Relaxed point defects in BaTeSeSr2Be2O3 (R3)

Each is one defect in a periodic cell, named by the atoms that it adds and removes. Nearby atoms may have rearranged, and its site needn't be the most stable one. Unless it was free, the lattice is the bulk crystal's, which may come from another functional.

Se in place of one Ba atom (Ba5Be12O18Se7Sr12Te6, charge +4), loosely relaxed in r2SCAN:
60
Lattice="4.8449 -8.3916 0 2.4224 1.3986 11.1073 -9.6897 -8.3916 0" pbc="T T T"
Te -8.005 -7.825 1.787
Te 2.556 -7.083 1.759
Te 0.288 -1.858 1.851
Te -4.819 -11.275 2.078
Te 0.016 -11.233 2.089
Te -2.432 -6.896 2.119
Sr -4.859 -14.012 4.007
Sr -2.431 -9.817 3.994
Sr 2.465 -9.84 4.041
Sr -4.775 -5.566 4.118
Sr -0.029 -5.641 4.088
Sr -7.101 -9.889 4.213
O 1.526 -8.251 5.625
O -3.052 -14.02 5.681
O 1.522 -11.368 5.721
Be -0.01 -11.221 5.747
O -0.62 -9.813 5.745
O -3.294 -8.245 5.701
O -5.74 -7.188 5.702
Be -7.269 -7.031 5.741
Be -2.402 -7.007 5.719
Be 2.43 -7.017 5.707
O 1.802 -5.614 5.719
O -0.893 -4.043 5.673
O 3.94 -4.038 5.706
Be -2.404 -12.633 5.836
Be -4.807 -11.216 5.798
Be -4.811 -8.407 5.844
Be 0.001 -8.413 5.752
O -0.874 -7.151 5.772
O 3.954 -7.173 5.766
O -3.032 -5.614 5.821
Be -2.419 -4.212 5.809
Be 2.416 -4.202 5.828
O 1.52 -2.96 5.847
Be 0.001 -2.793 5.817
O -0.88 -12.477 5.91
O -3.292 -11.389 5.879
O -5.413 -9.817 5.904
Be 4.855 -8.422 5.868
O -0.657 -1.414 5.944
O 1.539 0.111 5.86
Sr 4.788 -5.548 7.445
Sr 2.252 -9.833 7.468
Sr -2.419 -9.688 7.457
Sr -0.017 -5.584 7.532
Sr -4.793 -5.725 7.578
Sr 2.506 -1.369 7.635
Se -0.008 -8.451 9.226
Se -4.719 -8.435 9.157
Se -2.433 -4.161 9.253
Se 2.391 -4.161 9.267
Se -2.622 -13.045 9.484
Se 5.088 -7.983 9.474
Se 6.532 -6.568 10.882
Ba -4.896 -10.996 11.017
Ba 0.027 -11.142 11.093
Ba -2.45 -7.067 11.056
Ba 2.246 -6.972 11.083
Ba -0.069 -2.823 11.054

Se in place of one Ba atom (Ba5Be12O18Se7Sr12Te6, charge -2), loosely relaxed in r2SCAN:
60
Lattice="4.8449 -8.3916 0 2.4224 1.3986 11.1073 -9.6897 -8.3916 0" pbc="T T T"
Ba 0.35 -8.424 0.031
Se 3.674 -8.705 1.661
Te -2.325 -7.001 2.033
Te -4.823 -11.174 2.055
Te 0.014 -11.247 2.086
Te 2.222 -6.45 2.109
Te 0.162 -3.077 2.106
Te -7.113 -6.953 2.152
Sr -4.803 -14.043 3.932
Sr -7.333 -9.788 3.943
Sr -2.404 -9.805 3.911
Sr 2.384 -9.81 4.029
Sr -4.777 -5.64 3.989
Sr -0.115 -5.608 4.167
O -3.312 -11.331 5.649
Be -4.847 -11.2 5.634
O -3.328 -8.252 5.609
O -3.055 -13.987 5.746
O -0.89 -12.459 5.692
Be 0.003 -11.22 5.68
O -5.497 -9.803 5.673
O -0.601 -9.804 5.662
O 3.943 -7.134 5.685
Be -7.264 -6.992 5.668
Be 2.42 -6.973 5.722
O 3.961 -4.07 5.709
O -0.646 -1.409 5.703
O 1.517 0.159 5.701
Be -2.422 -12.583 5.759
O 1.521 -11.377 5.82
Be -4.852 -8.408 5.759
Be 0.008 -8.405 5.832
Be 4.826 -8.396 5.775
O 1.526 -8.226 5.755
O -5.741 -7.149 5.786
Be -2.439 -7.02 5.767
O -3.041 -5.614 5.815
Be 2.429 -4.193 5.831
O 1.539 -2.933 5.797
Be 0.009 -2.793 5.775
O -0.92 -7.185 5.922
O 1.767 -5.589 5.857
Be -2.418 -4.214 5.933
O -0.887 -4.043 5.922
Sr -2.364 -9.767 7.428
Sr 2.419 -9.801 7.536
Sr 4.884 -5.619 7.493
Sr 2.46 -1.312 7.492
Sr -4.921 -5.583 7.56
Sr 0.047 -5.618 7.657
Se -2.391 -12.397 9.042
Se 4.758 -8.492 8.996
Se -4.634 -8.366 9.007
Se -2.396 -4.198 9.235
Se 2.495 -4.17 9.188
Se 0.09 -8.392 9.262
Ba -4.744 -11.019 10.861
Ba -0.025 -11.268 11.066
Ba -2.424 -6.975 11.073
Ba 0.114 -2.667 11.075

Se in place of one Ba atom (Ba5Be12O18Se7Sr12Te6, charge -4), loosely relaxed in r2SCAN:
60
Lattice="4.8449 -8.3916 0 2.4224 1.3986 11.1073 -9.6897 -8.3916 0" pbc="T T T"
Ba -2.384 -12.582 0.037
Ba -7.15 -12.536 0.011
Ba -4.87 -8.426 0.027
Ba 0.084 -8.415 0.057
Ba -2.405 -4.191 0.084
Te -7.197 -6.964 2.08
Te -4.807 -11.198 2.194
Te 0.008 -11.202 2.197
Te -2.411 -7.011 2.167
Te 2.381 -6.938 2.213
Te 0.005 -2.865 2.201
Sr -2.43 -9.805 4.014
Sr 2.457 -9.754 3.988
Sr -4.757 -14.076 4.059
Sr -7.29 -9.717 4.054
Sr -4.924 -5.661 4.127
Sr 0.012 -5.579 4.068
O 1.533 -11.364 5.694
Be -4.846 -11.185 5.73
Be 0.008 -11.209 5.676
O -0.579 -9.783 5.707
O -3.322 -8.247 5.681
Be -2.444 -6.996 5.748
O 1.483 0.135 5.712
O -3.065 -13.954 5.763
Be -2.436 -12.572 5.845
O -0.902 -12.424 5.808
O -3.314 -11.308 5.759
O -5.493 -9.796 5.793
Be -4.852 -8.396 5.841
Be 0.012 -8.374 5.8
O 1.528 -8.216 5.767
O -5.742 -7.163 5.818
O -0.91 -7.147 5.841
O 3.941 -7.136 5.84
Be 2.424 -6.97 5.777
O -3.071 -5.609 5.823
Be -2.437 -4.221 5.845
O 3.952 -4.046 5.761
O 1.511 -2.938 5.824
Be -0.017 -2.791 5.773
O -0.686 -1.406 5.779
Be 4.822 -8.405 5.858
O 1.776 -5.578 5.874
Be 2.425 -4.174 5.858
O -0.902 -4.054 5.869
Be -7.303 -6.999 6.138
Sr 2.294 -9.854 7.522
Sr -2.32 -9.721 7.519
Sr -0.006 -5.585 7.605
Sr 4.865 -5.583 7.609
Sr 2.45 -1.327 7.629
Sr -4.993 -5.659 7.722
Se -7.419 -7.033 8.609
Se -4.385 -8.564 9.246
Se -2.274 -12.061 9.278
Se 4.292 -8.788 9.322
Se 0.062 -8.29 9.264
Se -2.431 -4.264 9.27
Se 2.435 -4.191 9.317

Se in place of one Ba atom (Ba5Be12O18Se7Sr12Te6, charge +1, atomic moments summing to 0.6 μB), loosely relaxed in r2SCAN:
60
Lattice="4.8449 -8.3916 0 2.4224 1.3986 11.1073 -9.6897 -8.3916 0" pbc="T T T"
Se 4.828 -8.414 1.394
Te -0.034 -11.272 2.044
Te -7.494 -7.088 2.003
Te 2.546 -6.995 1.987
Te -2.351 -6.944 2.047
Te 0.042 -2.722 1.984
Te -4.915 -11.179 2.066
Sr -2.437 -9.812 3.934
Sr 2.367 -9.822 4.012
Sr -4.848 -13.869 4.13
Sr -7.24 -9.82 4.131
Sr -4.764 -5.598 4.074
Sr -0.025 -5.607 4.117
O -3.317 -8.242 5.646
O -0.884 -12.449 5.743
O 1.528 -11.354 5.725
O -3.314 -11.346 5.673
Be -0.003 -11.2 5.68
O -0.609 -9.789 5.668
O 1.529 -8.22 5.693
O -5.743 -7.153 5.715
O 3.956 -7.124 5.75
Be -7.269 -6.999 5.737
Be -2.428 -7.004 5.73
Be 2.435 -6.978 5.732
O -0.651 -1.394 5.674
O -3.046 -13.992 5.787
Be -2.414 -12.583 5.819
Be -4.835 -11.186 5.784
O -5.479 -9.795 5.815
Be -4.836 -8.397 5.811
Be 0.004 -8.39 5.777
Be 4.834 -8.389 5.816
O -0.895 -7.141 5.802
O -3.051 -5.603 5.811
O 1.785 -5.583 5.78
O -0.892 -4.043 5.785
O 1.52 -2.938 5.847
Be -0.004 -2.782 5.76
O 1.526 0.149 5.8
Be -2.425 -4.203 5.852
Be 2.424 -4.184 5.926
O 3.954 -4.038 5.88
Sr -2.4 -9.774 7.435
Sr 2.391 -9.793 7.487
Sr 4.909 -5.657 7.603
Sr -4.921 -5.616 7.573
Sr -0.003 -5.592 7.573
Sr 2.445 -1.332 7.62
Se -2.404 -12.436 9.087
Se 4.697 -8.499 9.117
Se -4.688 -8.411 9.095
Se 0.012 -8.379 9.186
Se -2.466 -4.208 9.203
Se 2.432 -4.214 9.246
Ba -4.735 -11.111 10.857
Ba -0.087 -11.157 10.966
Ba 2.44 -7.069 10.987
Ba -2.429 -7.047 10.978
Ba -0.059 -2.785 10.969

Se in place of one Ba atom (Ba5Be12O18Se7Sr12Te6, charge +3, atomic moments summing to 0.6 μB), loosely relaxed in r2SCAN:
60
Lattice="4.8449 -8.3916 0 2.4224 1.3986 11.1073 -9.6897 -8.3916 0" pbc="T T T"
Ba -0.082 -8.331 0.041
Te -8.064 -7.803 1.736
Te 0.224 -1.865 1.812
Te -4.791 -11.266 2.08
Te 0.012 -11.245 2.086
Te -2.467 -6.897 2.111
Te 2.325 -6.929 2.087
Sr -4.895 -14.04 3.97
Sr -2.414 -9.806 3.988
Sr -7.135 -9.893 4.147
Sr 2.438 -9.767 4.051
Sr -4.77 -5.557 4.122
Sr -0.012 -5.644 4.107
O -3.045 -14.017 5.637
O 1.532 -11.36 5.741
Be -4.807 -11.213 5.746
O -0.615 -9.812 5.737
O 1.532 -8.252 5.749
O -3.291 -8.244 5.709
O -5.735 -7.18 5.714
Be -7.267 -7.027 5.717
Be -2.401 -7.005 5.738
Be 2.431 -7.011 5.749
O -0.885 -4.048 5.743
O 3.937 -4.033 5.678
Be -2.402 -12.63 5.818
O -3.291 -11.384 5.846
Be 0 -11.218 5.756
O -5.418 -9.814 5.836
Be -4.81 -8.408 5.824
Be 0.007 -8.412 5.803
O -0.876 -7.156 5.809
O 3.958 -7.172 5.763
O -3.032 -5.61 5.834
O 1.803 -5.611 5.819
Be -2.412 -4.206 5.838
Be 2.414 -4.199 5.831
O 1.525 -2.951 5.82
Be 0.003 -2.794 5.824
O 1.548 0.109 5.817
O -0.874 -12.474 5.917
Be 4.864 -8.417 5.854
O -0.648 -1.41 5.926
Sr 4.778 -5.536 7.414
Sr 2.299 -9.844 7.5
Sr -2.406 -9.729 7.457
Sr -4.797 -5.738 7.593
Sr -0.001 -5.606 7.574
Sr 2.522 -1.368 7.607
Se -4.666 -8.503 9.142
Se -2.582 -13.01 9.339
Se 0.014 -8.471 9.27
Se 5.052 -8.048 9.327
Se -2.421 -4.169 9.282
Se 2.398 -4.147 9.263
Se 6.534 -6.589 10.63
Ba 0.031 -11.168 11.094
Ba -4.878 -11.095 11.076
Ba -2.46 -7.094 11.066
Ba -0.035 -2.803 11.076

Se in place of one Ba atom (Ba5Be12O18Se7Sr12Te6, charge -1, atomic moments summing to 0.6 μB), loosely relaxed in r2SCAN:
60
Lattice="4.8449 -8.3916 0 2.4224 1.3986 11.1073 -9.6897 -8.3916 0" pbc="T T T"
Se 4.39 -8.679 1.937
Te 0.037 -11.205 2.043
Te -2.374 -6.977 2.031
Te 0.167 -3.016 2.047
Te -4.871 -11.187 2.053
Te -7.217 -6.957 2.108
Te 2.337 -6.717 2.061
Sr -2.425 -9.81 3.902
Sr -4.821 -13.989 4.012
Sr -7.32 -9.777 4.012
Sr 2.402 -9.759 4.01
Sr -4.801 -5.622 4.008
Sr -0.046 -5.615 4.131
O -3.315 -11.33 5.649
O -0.607 -9.794 5.65
O -3.329 -8.248 5.611
O -0.888 -12.444 5.691
O 1.533 -11.352 5.741
Be -4.848 -11.192 5.686
Be 0.007 -11.204 5.65
O -5.5 -9.798 5.717
O 1.523 -8.22 5.741
O 3.943 -7.13 5.739
Be -7.268 -6.987 5.705
Be -2.443 -7.007 5.724
Be 2.421 -6.97 5.742
O -0.649 -1.405 5.718
O -3.053 -13.982 5.773
Be -2.421 -12.575 5.781
Be -4.851 -8.404 5.776
Be 0.002 -8.396 5.797
Be 4.825 -8.392 5.795
O -0.918 -7.166 5.849
O -5.744 -7.147 5.763
O -3.055 -5.603 5.787
O 1.773 -5.582 5.835
O 3.96 -4.059 5.782
O -0.89 -4.047 5.844
O 1.533 -2.928 5.817
Be 0.003 -2.792 5.767
O 1.515 0.164 5.764
Be -2.423 -4.204 5.857
Be 2.428 -4.183 5.873
Sr -2.382 -9.762 7.422
Sr 2.405 -9.803 7.507
Sr -4.914 -5.598 7.542
Sr 4.901 -5.639 7.54
Sr 2.45 -1.314 7.541
Sr 0.001 -5.604 7.582
Se -2.376 -12.413 9.038
Se -4.663 -8.41 9.035
Se 4.711 -8.483 9.098
Se 0.034 -8.383 9.224
Se -2.43 -4.201 9.215
Se 2.45 -4.184 9.193
Ba -4.715 -11.103 10.858
Ba -0.049 -11.227 11.043
Ba -2.474 -7.01 11.046
Ba 2.514 -7.012 11.037
Ba 0.027 -2.74 11.021

Se in place of one Ba atom (Ba5Be12O18Se7Sr12Te6, charge -3, atomic moments summing to 0.6 μB), loosely relaxed in r2SCAN:
60
Lattice="4.8449 -8.3916 0 2.4224 1.3986 11.1073 -9.6897 -8.3916 0" pbc="T T T"
Ba -4.92 -8.437 0.022
Ba -2.367 -4.216 0.03
Ba -2.405 -12.636 0.06
Te 0.028 -11.223 2.139
Te -2.381 -7.035 2.102
Te -4.851 -11.197 2.168
Te -7.201 -6.987 2.213
Te 2.383 -6.945 2.222
Te 0.023 -2.884 2.169
Sr -4.837 -14.004 4.039
Sr -2.427 -9.808 3.953
Sr 2.472 -9.765 3.955
Sr -7.344 -9.796 4.1
Sr -4.828 -5.654 4.094
Sr 0.009 -5.578 4.073
Be 0.009 -11.221 5.645
O -3.34 -8.239 5.634
O 1.534 -11.377 5.668
O -3.315 -11.305 5.722
O -0.582 -9.797 5.661
Be -2.444 -7.001 5.746
O -0.668 -1.403 5.723
O -3.07 -13.958 5.787
Be -2.434 -12.563 5.824
O -0.9 -12.444 5.765
Be -4.853 -11.179 5.757
O -5.511 -9.791 5.801
Be -4.858 -8.405 5.837
Be 0.015 -8.388 5.776
O 1.529 -8.225 5.755
O -0.916 -7.168 5.844
O 3.936 -7.133 5.794
Be -7.296 -6.973 5.828
Be 2.415 -6.97 5.755
O 3.952 -4.044 5.802
Be -0.005 -2.787 5.829
O 1.488 0.169 5.832
Be 4.805 -8.4 5.869
O -5.765 -7.161 5.869
O -3.068 -5.615 5.856
O 1.777 -5.573 5.883
Be -2.428 -4.225 5.864
Be 2.424 -4.162 5.947
O -0.896 -4.051 5.899
O 1.522 -2.911 5.942
Sr 2.289 -9.875 7.492
Sr -2.304 -9.709 7.464
Sr 4.867 -5.662 7.594
Sr -0.006 -5.607 7.617
Sr -5.024 -5.672 7.725
Sr 2.475 -1.155 7.711
Se 4.484 -8.791 9.132
Se -2.267 -12.118 9.167
Se -4.476 -8.594 9.157
Se 0.067 -8.346 9.293
Se -2.474 -4.273 9.28
Se 2.458 -4.213 9.277
Se -2.662 -15.026 9.354
Ba -4.771 -11.221 11.096
Ba 2.607 -7.035 11.097

Se in place of one Sr atom (Ba6Be12O18Se7Sr11Te6, charge +2), loosely relaxed in r2SCAN:
60
Lattice="4.8449 -8.3916 0 2.4224 1.3986 11.1073 -9.6897 -8.3916 0" pbc="T T T"
Ba -4.832 -8.386 0.007
Te -4.937 -11.275 2.096
Te -2.373 -6.988 2.077
Te -7.247 -6.927 2.091
Te 0.354 -10.952 2.34
Te 2.459 -7.413 2.326
Te -0.39 -2.597 2.337
Se 2.403 -9.766 3.52
Sr -7.25 -9.713 4.048
Sr -4.778 -14.005 4.118
Sr -2.484 -9.759 4.079
Sr -0.062 -5.654 4.118
Sr -4.802 -5.64 4.075
O -0.906 -12.439 5.726
Be -0.001 -11.188 5.691
O 1.493 -8.213 5.713
Be 2.421 -7.006 5.709
O 1.545 -2.96 5.692
Be 0.007 -2.809 5.714
Be -2.429 -12.571 5.841
O 1.507 -11.385 5.754
O -3.325 -11.323 5.797
Be -4.856 -11.188 5.775
O -5.499 -9.789 5.794
O -0.665 -9.805 5.77
Be -0.009 -8.42 5.786
Be 4.842 -8.386 5.813
O -3.336 -8.246 5.814
O -0.916 -7.17 5.819
O -5.736 -7.132 5.814
O 3.946 -7.138 5.817
Be -7.26 -6.968 5.785
Be -2.435 -7.008 5.781
O -3.039 -5.607 5.784
O 1.789 -5.599 5.752
Be -2.409 -4.194 5.806
Be 2.433 -4.205 5.791
O -0.875 -4.068 5.814
O 3.961 -4.056 5.816
O -0.557 -1.405 5.82
O 1.531 0.187 5.767
O -3.057 -13.97 5.858
Be -4.863 -8.393 5.876
Sr 2.414 -9.787 7.331
Sr -2.389 -9.775 7.539
Sr 0.003 -5.624 7.546
Sr 4.823 -5.618 7.549
Sr -4.829 -5.543 7.502
Sr 2.348 -1.409 7.501
Se -2.455 -12.558 9.287
Se -4.862 -8.428 9.258
Se 0.009 -8.41 9.278
Se 4.87 -8.382 9.318
Se -2.448 -4.195 9.27
Se 2.441 -4.163 9.305
Ba -4.796 -11.123 10.941
Ba -0.059 -11.21 11.02
Ba -7.191 -6.965 11.001
Ba 2.372 -6.986 10.977
Ba -0.047 -2.853 10.977

Se in place of one Sr atom (Ba6Be12O18Se7Sr11Te6, charge -2), loosely relaxed in r2SCAN:
60
Lattice="4.8449 -8.3916 0 2.4224 1.3986 11.1073 -9.6897 -8.3916 0" pbc="T T T"
Ba -9.585 -8.444 0.038
Ba -2.502 -12.66 0.075
Ba -4.943 -8.39 0.191
Te 2.508 -6.994 1.942
Te -0.113 -11.178 2.006
Te 0.037 -2.958 1.987
Te -2.381 -6.964 2.106
Te -4.933 -11.197 2.179
Te -7.248 -6.978 2.277
Sr 2.472 -9.826 3.895
Sr -4.86 -13.939 4.044
Sr -2.459 -9.754 3.983
Sr 0.143 -5.774 3.996
Sr -7.445 -9.803 4.126
Sr -4.722 -5.429 4.13
O 1.445 -11.578 5.17
O 1.459 -8.073 5.175
O -0.342 -1.371 5.197
Be 0.047 -11.183 5.612
O -0.581 -9.781 5.599
Be 0.056 -8.386 5.631
Be 2.441 -7.014 5.613
O -0.873 -4.024 5.613
Be 0.034 -2.786 5.608
Be 4.894 -8.392 5.717
O 3.968 -7.167 5.724
Be -2.395 -4.209 5.655
O -3.045 -13.946 5.785
O -3.306 -11.29 5.773
Be -4.838 -11.144 5.774
O -5.5 -9.753 5.781
O -3.284 -8.267 5.819
O -0.868 -7.161 5.839
O -5.676 -7.074 5.846
Be -2.388 -7.019 5.833
Be -7.208 -6.938 5.794
O 1.857 -5.595 5.828
Be -2.423 -12.547 5.884
O -0.901 -12.373 5.938
Be -4.824 -8.365 5.87
O -2.988 -5.618 5.927
O 3.99 -4.024 5.864
O 1.576 0.222 5.923
Be 2.464 -4.195 5.957
O 1.535 -2.976 5.96
Sr -2.197 -9.851 7.487
Sr 4.866 -5.712 7.541
Sr -0.05 -5.447 7.457
Sr -4.776 -5.543 7.634
Sr 2.469 -1.366 7.613
Se 1.202 -9.902 8.69
Se -2.428 -12.631 9.235
Se -4.751 -8.417 9.229
Se 2.427 -4.24 9.22
Se 5.085 -8.325 9.313
Se -0.283 -8.038 9.29
Se -2.367 -4.496 9.35
Ba 2.462 -7.129 10.928
Ba -4.84 -11.227 11.031
Ba -0.109 -2.773 10.98

Se in place of one Sr atom (Ba6Be12O18Se7Sr11Te6, charge -4), loosely relaxed in r2SCAN:
60
Lattice="4.8449 -8.3916 0 2.4224 1.3986 11.1073 -9.6897 -8.3916 0" pbc="T T T"
Ba -4.828 -8.412 0.038
Ba 0.229 -8.482 0.496
Te 2.806 -6.546 1.656
Te -0.111 -11.596 1.827
Te -2.483 -6.971 2.033
Te 0.055 -2.814 1.984
Te -7.292 -7.064 2.114
Te -4.766 -11.153 2.178
Se 0.847 -8.586 3.641
Sr -7.28 -9.839 3.938
Sr -4.837 -5.625 3.926
Sr -4.92 -14.082 4.016
Sr -2.005 -9.78 4.045
Sr 0.012 -5.684 3.971
O -0.913 -12.401 5.566
O -3.046 -5.639 5.605
O 1.876 -5.618 5.574
O 1.551 -3.001 5.617
O -3.07 -13.969 5.722
Be -2.435 -12.552 5.747
Be -4.823 -11.162 5.688
O -3.346 -8.288 5.66
O -5.745 -7.132 5.712
Be -7.271 -6.976 5.655
Be -2.441 -7.042 5.663
Be 2.465 -4.224 5.685
O 3.999 -4.053 5.729
O 1.514 0.167 5.664
O -3.296 -11.28 5.759
O -5.542 -9.798 5.779
Be -4.872 -8.409 5.761
Be 0.127 -8.4 5.847
O 3.928 -7.243 5.79
Be 2.388 -7.069 5.823
Be 0.053 -11.222 5.923
Be 4.833 -8.471 5.896
O -0.96 -7.217 5.867
Be -2.379 -4.272 5.932
O -0.853 -4.138 5.86
Be 0.012 -2.88 5.851
O -0.529 -9.833 6.138
O -0.411 -1.489 6.318
O 1.449 -11.608 6.356
O 1.432 -7.92 6.656
Sr -4.749 -5.455 7.383
Sr 2.238 -1.434 7.417
Sr -2.424 -9.689 7.524
Sr 0.186 -5.89 7.524
Sr 4.823 -5.621 7.495
Sr 2.39 -9.821 7.65
Se -2.395 -12.572 9.013
Se -4.837 -8.227 9.087
Se 2.469 -4.169 9.144
Se -2.347 -4.377 9.308
Se 4.896 -8.323 9.351
Se -0.09 -8.478 9.561
Ba -4.841 -10.961 10.888
Ba -7.224 -6.999 11.043
Ba -0.12 -11.31 11.054
Ba 0.044 -2.857 11.062

Se in place of one Sr atom (Ba6Be12O18Se7Sr11Te6, charge +1, atomic moments summing to 0.6 μB), relaxed in r2SCAN:
60
Lattice="4.8449 -8.3916 0 2.4224 1.3986 11.1073 -9.6897 -8.3916 0" pbc="T T T"
Ba -4.867 -8.42 0.035
Te -4.903 -11.31 2.112
Te 2.371 -7.076 2.129
Te -2.378 -7.008 2.068
Te -7.288 -6.947 2.088
Te -0.098 -2.709 2.11
Te 0.205 -11.102 2.155
Se 2.444 -9.733 2.72
Sr -7.223 -9.719 4.014
Sr -4.821 -5.663 3.99
Sr -4.851 -14.079 4.11
Sr -2.387 -9.788 4.097
Sr -0.131 -5.53 4.104
O -0.947 -12.407 5.539
O 1.812 -5.607 5.616
O 1.532 -2.986 5.562
O -0.923 -7.188 5.731
Be -2.438 -7.019 5.684
Be -7.257 -6.947 5.736
O -3.021 -5.611 5.655
Be 2.437 -4.212 5.685
O 1.527 0.211 5.696
O -3.074 -13.956 5.81
Be -2.455 -12.553 5.759
O -3.34 -11.296 5.811
Be -4.872 -11.171 5.765
Be -0.006 -11.201 5.811
O -5.53 -9.777 5.805
O -0.62 -9.796 5.818
O -3.346 -8.251 5.77
O -5.731 -7.101 5.782
Be 2.411 -7.018 5.848
O 3.962 -4.055 5.779
Be -4.879 -8.381 5.867
Be 0.019 -8.405 5.925
Be 4.855 -8.41 5.943
O 3.937 -7.183 5.856
O -0.899 -4.047 5.895
Be 0.018 -2.813 5.859
Be -2.429 -4.205 5.95
O 1.379 -11.547 6.31
O 1.443 -8.08 6.305
O -0.379 -1.433 6.331
Sr -4.774 -5.41 7.418
Sr 2.224 -1.425 7.437
Sr -2.433 -9.745 7.544
Sr 0.096 -5.77 7.498
Sr 4.845 -5.578 7.539
Sr 2.437 -9.831 7.582
Se -2.406 -12.524 9.216
Se -4.88 -8.387 9.203
Se 2.434 -4.194 9.21
Se -0.079 -8.441 9.394
Se 4.886 -8.301 9.407
Se -2.377 -4.304 9.377
Ba -4.814 -11.112 10.909
Ba -0.027 -11.239 11.041
Ba 2.357 -6.97 10.981
Ba -7.189 -6.922 10.966
Ba 0.009 -2.877 10.964

Se in place of one Sr atom (Ba6Be12O18Se7Sr11Te6, charge -1, atomic moments summing to 0.6 μB), loosely relaxed in r2SCAN:
60
Lattice="4.8449 -8.3916 0 2.4224 1.3986 11.1073 -9.6897 -8.3916 0" pbc="T T T"
Ba -9.591 -8.422 0.046
Ba -2.588 -12.653 0.135
Ba -4.89 -8.411 0.152
Te -0.109 -11.181 1.963
Te 2.547 -6.938 1.977
Te 0.066 -2.934 2.013
Te -2.379 -6.958 2.082
Te -4.946 -11.153 2.169
Te -7.207 -6.991 2.244
Sr 2.47 -9.804 3.904
Sr -2.444 -9.751 3.975
Sr 0.136 -5.762 4.026
Sr -4.854 -13.936 4.057
Sr -7.45 -9.799 4.145
Sr -4.709 -5.44 4.114
O 1.449 -11.573 5.173
O 1.436 -8.062 5.188
O -0.365 -1.375 5.213
Be 0.037 -11.189 5.602
O -0.579 -9.78 5.636
Be 2.433 -7.005 5.617
Be 0.027 -2.784 5.63
O -3.318 -11.29 5.736
Be 0.04 -8.377 5.661
Be 4.879 -8.392 5.71
O 3.955 -7.166 5.716
Be -2.4 -4.209 5.673
O -0.876 -4.03 5.667
O -3.055 -13.947 5.785
Be -2.439 -12.547 5.845
Be -4.851 -11.144 5.756
O -5.506 -9.752 5.787
Be -4.836 -8.361 5.847
O -3.297 -8.259 5.786
O -5.692 -7.075 5.824
Be -7.223 -6.939 5.781
O 3.981 -4.024 5.841
O -0.918 -12.381 5.873
O -0.885 -7.157 5.906
Be -2.406 -7.011 5.859
O 1.845 -5.589 5.853
O 1.561 0.224 5.913
O -3.007 -5.609 5.966
Be 2.46 -4.187 5.955
O 1.53 -2.97 5.965
Sr -2.267 -9.844 7.469
Sr 4.848 -5.714 7.524
Sr -0.004 -5.452 7.466
Sr -4.866 -5.532 7.595
Sr 2.455 -1.349 7.598
Se 1.289 -10.401 8.45
Se -4.715 -8.366 9.243
Se 2.422 -4.214 9.247
Se -2.452 -12.619 9.255
Se -0.03 -8.346 9.278
Se 5.054 -8.317 9.347
Se -2.465 -4.238 9.336
Ba -4.844 -11.203 11.029
Ba 2.543 -7.01 11.03
Ba 0.002 -2.708 11.052

Se in place of one Sr atom (Ba6Be12O18Se7Sr11Te6, charge -3, atomic moments summing to 0.6 μB), loosely relaxed in r2SCAN:
60
Lattice="4.8449 -8.3916 0 2.4224 1.3986 11.1073 -9.6897 -8.3916 0" pbc="T T T"
Ba -9.601 -8.379 0.043
Ba -4.928 -8.446 0.237
Te -0.092 -11.129 1.885
Te 2.492 -6.938 1.974
Te 0.056 -2.913 2.014
Te -4.905 -11.222 2.189
Te -7.28 -6.897 2.241
Te -2.359 -6.943 2.179
Sr 2.437 -9.816 3.895
Sr -2.418 -9.795 3.998
Sr -4.85 -13.931 4.071
Sr -7.43 -9.766 4.13
Sr 0.143 -5.742 4.083
Sr -4.706 -5.393 4.114
O -3.419 -3.321 4.918
O 1.467 -8.031 5.17
O -0.385 -1.359 5.232
O -0.513 -9.798 5.523
Be 0.071 -8.388 5.614
Be -2.41 -4.212 5.641
Be 0.016 -2.772 5.643
Be 0.139 -11.227 5.679
Be 4.876 -8.378 5.722
Be 2.436 -6.982 5.66
O -0.882 -4.016 5.685
O -3.067 -13.942 5.816
O -0.922 -12.389 5.843
O -3.313 -11.279 5.796
Be -4.843 -11.128 5.795
O -5.512 -9.74 5.79
O -3.282 -8.282 5.812
O -5.68 -7.066 5.846
O 3.96 -7.145 5.752
Be -7.211 -6.924 5.8
Be -2.432 -12.544 5.872
Be -4.822 -8.354 5.872
O -0.877 -7.192 5.876
Be -2.399 -7.03 5.853
O 1.837 -5.577 5.925
O 3.976 -4.008 5.882
O 1.533 -2.942 5.942
O 1.565 0.232 5.91
O -2.976 -5.624 5.989
Be 2.448 -4.172 5.998
Sr -2.083 -9.817 7.481
Sr -0.122 -5.531 7.549
Sr 4.851 -5.679 7.553
Sr -4.789 -5.462 7.641
Sr 2.456 -1.326 7.613
Se 1.139 -10.862 8.003
Se -2.491 -12.628 9.248
Se 2.433 -4.159 9.228
Se -4.796 -8.384 9.261
Se 5.032 -8.303 9.348
Se -0.248 -8.032 9.42
Se -2.305 -4.511 9.545
Ba 0.018 -11.099 10.942
Ba -4.809 -11.179 11.042
Ba 2.401 -6.998 10.968
Ba -0.04 -2.753 11.039
